Relaxed crystal structures

MgHf2TiN4 (P4/mmm), relaxed in r2SCAN:
{"group": "P4/mmm", "cell": {"a": 4.425, "c": 4.402}, "sites": [["Mg", "1a", 0, 0, 0], ["Ti", "1c", 0.5, 0.5, 0], ["Hf", "2e", 0, 0.5, 0.5], ["N", "1d", 0.5, 0.5, 0.5], ["N", "1b", 0, 0, 0.5], ["N", "2f", 0, 0.5, 0]]}

MgHf2TaN4 (P4/mmm), relaxed in r2SCAN:
{"group": "P4/mmm", "cell": {"a": 4.443, "c": 4.445}, "sites": [["Mg", "1a", 0, 0, 0], ["Ta", "1c", 0.5, 0.5, 0], ["Hf", "2e", 0, 0.5, 0.5], ["N", "1d", 0.5, 0.5, 0.5], ["N", "1b", 0, 0, 0.5], ["N", "2f", 0, 0.5, 0]]}

LiMg2Hf9N12 (P-3m1), relaxed in r2SCAN:
{"group": "P-3m1", "cell": {"a": 6.33, "c": 7.75}, "sites": [["Li", "1a", 0, 0, 0], ["Mg", "2d", "1/3", "2/3", 0.6647], ["Hf", "3e", 0.5, 0, 0], ["Hf", "6i", 0.1654, 0.8346, 0.3303], ["N", "1b", 0, 0, 0.5], ["N", "2d", "1/3", "2/3", 0.1661], ["N", "3f", 0.5, 0, 0.5], ["N", "6i", 0.1691, 0.8309, 0.8304]]}

MgHf3B8 (P6/mmm), relaxed in r2SCAN:
{"group": "P6/mmm", "cell": {"a": 6.253, "c": 3.477}, "sites": [["Mg", "1a", 0, 0, 0], ["Hf", "3f", 0.5, 0, 0], ["B", "2d", "1/3", "2/3", 0.5], ["B", "6m", 0.1674, 0.3348, 0.5]]}

Mg2Hf4TiNbN8 (I4/mmm), relaxed in r2SCAN:
{"group": "I4/mmm", "cell": {"a": 6.28, "c": 8.837}, "sites": [["Ti", "2a", 0, 0, 0], ["Nb", "2b", 0, 0, 0.5], ["Mg", "4c", 0, 0.5, 0], ["Hf", "8f", 0.25, 0.25, 0.25], ["N", "4e", 0, 0, 0.2436], ["N", "4d", 0, 0.5, 0.25], ["N", "8h", 0.2473, 0.2473, 0]]}

Mg3ScHf8Ti4N16 (I4/mmm), relaxed in r2SCAN:
{"group": "I4/mmm", "cell": {"a": 8.873, "c": 8.832}, "sites": [["Sc", "2a", 0, 0, 0], ["Mg", "2b", 0, 0, 0.5], ["Mg", "4c", 0, 0.5, 0], ["Ti", "8h", 0.2494, 0.2494, 0], ["Hf", "16n", 0, 0.2511, 0.2524], ["N", "8f", 0.25, 0.25, 0.25], ["N", "4e", 0, 0, 0.2503], ["N", "4d", 0, 0.5, 0.25], ["N", "8i", 0.2498, 0, 0], ["N", "8j", 0.25, 0.5, 0]]}

MgAlHf2N4 (P4/mmm), relaxed in r2SCAN:
{"group": "P4/mmm", "cell": {"a": 4.402, "c": 4.393}, "sites": [["Mg", "1a", 0, 0, 0], ["Al", "1c", 0.5, 0.5, 0], ["Hf", "2e", 0, 0.5, 0.5], ["N", "1d", 0.5, 0.5, 0.5], ["N", "1b", 0, 0, 0.5], ["N", "2f", 0, 0.5, 0]]}

MgHf2TiN4 (P3121), relaxed in r2SCAN:
{"group": "P3_121", "cell": {"a": 6.245, "c": 7.641}, "sites": [["Mg", "3a", 0.3331, 0, "1/3"], ["Ti", "3a", 0.8424, 0, "1/3"], ["Hf", "6c", 0.332, 0.4952, 0.3289], ["N", "3b", 0.3287, 0, "5/6"], ["N", "3b", 0.8387, 0, "5/6"], ["N", "6c", 0.3305, 0.4972, 0.8345]]}

MgHf2TiN4 (P4/mmm), relaxed in OFR2:
{"group": "P4/mmm", "cell": {"a": 4.413, "c": 4.392}, "sites": [["Mg", "1a", 0, 0, 0], ["Ti", "1c", 0.5, 0.5, 0], ["Hf", "2e", 0, 0.5, 0.5], ["N", "1d", 0.5, 0.5, 0.5], ["N", "1b", 0, 0, 0.5], ["N", "2f", 0, 0.5, 0]]}

MgHf2TiN4 (P-3m1), relaxed in r2SCAN:
{"group": "P-3m1", "cell": {"a": 6.247, "c": 7.614}, "sites": [["Mg", "1a", 0, 0, 0], ["Mg", "2d", "1/3", "2/3", 0.6717], ["Ti", "3e", 0.5, 0, 0], ["Hf", "6i", 0.1674, 0.8326, 0.3256], ["N", "1b", 0, 0, 0.5], ["N", "2d", "1/3", "2/3", 0.1585], ["N", "3f", 0.5, 0, 0.5], ["N", "6i", 0.1685, 0.8315, 0.8384]]}

MgHf2TiN4 (P-6m2), relaxed in r2SCAN:
{"group": "P-6m2", "cell": {"a": 3.121, "c": 20.727}, "sites": [["N", "1a", 0, 0, 0], ["Hf", "2h", "1/3", "2/3", 0.0697], ["N", "2i", "2/3", "1/3", 0.1252], ["Mg", "2g", 0, 0, 0.1951], ["N", "2h", "1/3", "2/3", 0.2544], ["Ti", "2i", "2/3", "1/3", 0.3105], ["N", "2g", 0, 0, 0.3685], ["Hf", "2h", "1/3", "2/3", 0.4301], ["N", "1f", "2/3", "1/3", 0.5]]}
